Relaxed crystal structures

Bi2O2BrCl3 (Cm), relaxed in r2SCAN+rVV10:
{"group": "Cm", "cell": {"a": 5.465, "b": 5.521, "c": 11.84, "beta": 104.29}, "sites": [["Bi", "2a", 0.553, 0, 0.1086], ["Bi", "2a", 0.9365, 0, 0.8898], ["O", "4b", 0.2472, 0.2503, 0.0008], ["Cl", "2a", 0.1187, 0, 0.2283], ["Cl", "2a", 0.3797, 0, 0.7763], ["Cl", "2a", 0.8773, 0, 0.5806], ["Br", "2a", 0.5491, 0, 0.4332]]}

Bi2BrF7 (Imm2), relaxed in r2SCAN+rVV10:
{"group": "Imm2", "cell": {"a": 6.627, "b": 11.873, "c": 3.809}, "sites": [["Bi", "4d", 0, 0.3099, 0], ["Br", "2a", 0, 0, 0.4305], ["F", "2b", 0, 0.5, 0.9894], ["F", "4d", 0, 0.1653, 0.439], ["F", "8e", 0.2119, 0.3382, 0.4434]]}

Bi2BrCl7 (P1), relaxed in r2SCAN+rVV10:
{"group": "P1", "cell": {"a": 4.013, "b": 9.097, "c": 8.436, "alpha": 104.81, "beta": 102.9, "gamma": 89.88}, "sites": [["Bi", "1a", 0.058, 0.054, 0.135], ["Bi", "1a", 0.2748, 0.3333, 0.7842], ["Cl", "1a", 0.4433, 0.2846, 0.1293], ["Cl", "1a", 0.5591, 0.9883, 0.3391], ["Cl", "1a", 0.7719, 0.1201, 0.762], ["Cl", "1a", 0.813, 0.5438, 0.8583], ["Cl", "1a", 0.1174, 0.3221, 0.4766], ["Cl", "1a", 0.0126, 0.6497, 0.2722], ["Cl", "1a", 0.3476, 0.8758, 0.9212], ["Br", "1a", 0.1342, 0.748, 0.5426]]}

Bi2BrCl7 (Imm2), relaxed in r2SCAN+rVV10:
{"group": "Imm2", "cell": {"a": 9.386, "b": 14.675, "c": 4.024}, "sites": [["Bi", "4d", 0, 0.3194, 0], ["Br", "2a", 0, 0, 0.399], ["Cl", "2b", 0, 0.5, 0.911], ["Cl", "4d", 0, 0.1623, 0.429], ["Cl", "8e", 0.1964, 0.3525, 0.436]]}

BiOBrCl2 (C2/m), relaxed in r2SCAN+rVV10:
{"group": "C2/m", "cell": {"a": 5.468, "b": 5.529, "c": 16.481, "beta": 107.86}, "sites": [["Bi", "4i", 0.3229, 0, 0.0799], ["O", "4g", 0, 0.2503, 0], ["Cl", "4i", 0.9017, 0, 0.1648], ["Cl", "4i", 0.7039, 0, 0.4288], ["Br", "4i", 0.3721, 0, 0.3168]]}

Bi2BrF7 (Cm), relaxed in r2SCAN+rVV10:
{"group": "Cm", "cell": {"a": 7.063, "b": 4.192, "c": 10.322, "beta": 89.1}, "sites": [["Bi", "2a", 0.087, 0, 0.159], ["Bi", "2a", 0.2735, 0, 0.8092], ["F", "2a", 0.701, 0, 0.1462], ["F", "2a", 0.3443, 0, 0.0361], ["F", "2a", 0.3532, 0, 0.2797], ["F", "2a", 1.0267, 0, 0.9508], ["F", "2a", 0.6723, 0, 0.8481], ["F", "2a", 0.0126, 0, 0.7104], ["F", "2a", 0.704, 0, 0.587], ["Br", "2a", 0.5356, 0, 0.455]]}

La2BrF7 (Cm), relaxed in r2SCAN+rVV10:
{"group": "Cm", "cell": {"a": 7.106, "b": 4.069, "c": 10.617, "beta": 91.58}, "sites": [["La", "2a", 0.087, 0, 0.159], ["La", "2a", 0.4103, 0, 0.812], ["F", "2a", 0.7554, 0, 0.1682], ["F", "2a", 0.417, 0, 0.049], ["F", "2a", 0.4271, 0, 0.2852], ["F", "2a", 1.0802, 0, 0.947], ["F", "2a", 0.7452, 0, 0.8497], ["F", "2a", 0.0765, 0, 0.7189], ["F", "2a", 0.7589, 0, 0.5986], ["Br", "2a", 0.599, 0, 0.4588]]}

Bi2O2BrCl3 (P21/m), relaxed in r2SCAN+rVV10:
{"group": "P2_1/m", "cell": {"a": 5.462, "b": 5.517, "c": 11.941, "beta": 104.5}, "sites": [["Bi", "2e", 0.5581, 0.25, 0.1082], ["Bi", "2e", 0.9402, 0.25, 0.8909], ["O", "4f", 0.2489, 0.5002, -0.0001], ["Cl", "2e", 0.1241, 0.25, 0.2265], ["Cl", "2e", 0.3803, 0.25, 0.7773], ["Cl", "2e", 0.9068, 0.25, 0.5687], ["Br", "2e", 0.578, 0.25, 0.4223]]}

Bi2O2BrCl3 (Cm), relaxed in r2SCAN:
{"group": "Cm", "cell": {"a": 5.493, "b": 5.52, "c": 12.526, "beta": 105.71}, "sites": [["Bi", "2a", 0.552, 0, 0.106], ["Bi", "2a", 0.9244, 0, 0.8977], ["O", "4b", 0.2402, 0.2502, 0.0031], ["Cl", "2a", 0.1257, 0, 0.2212], ["Cl", "2a", 0.3586, 0, 0.7876], ["Cl", "2a", 0.8623, 0, 0.5814], ["Br", "2a", 0.5476, 0, 0.4336]]}
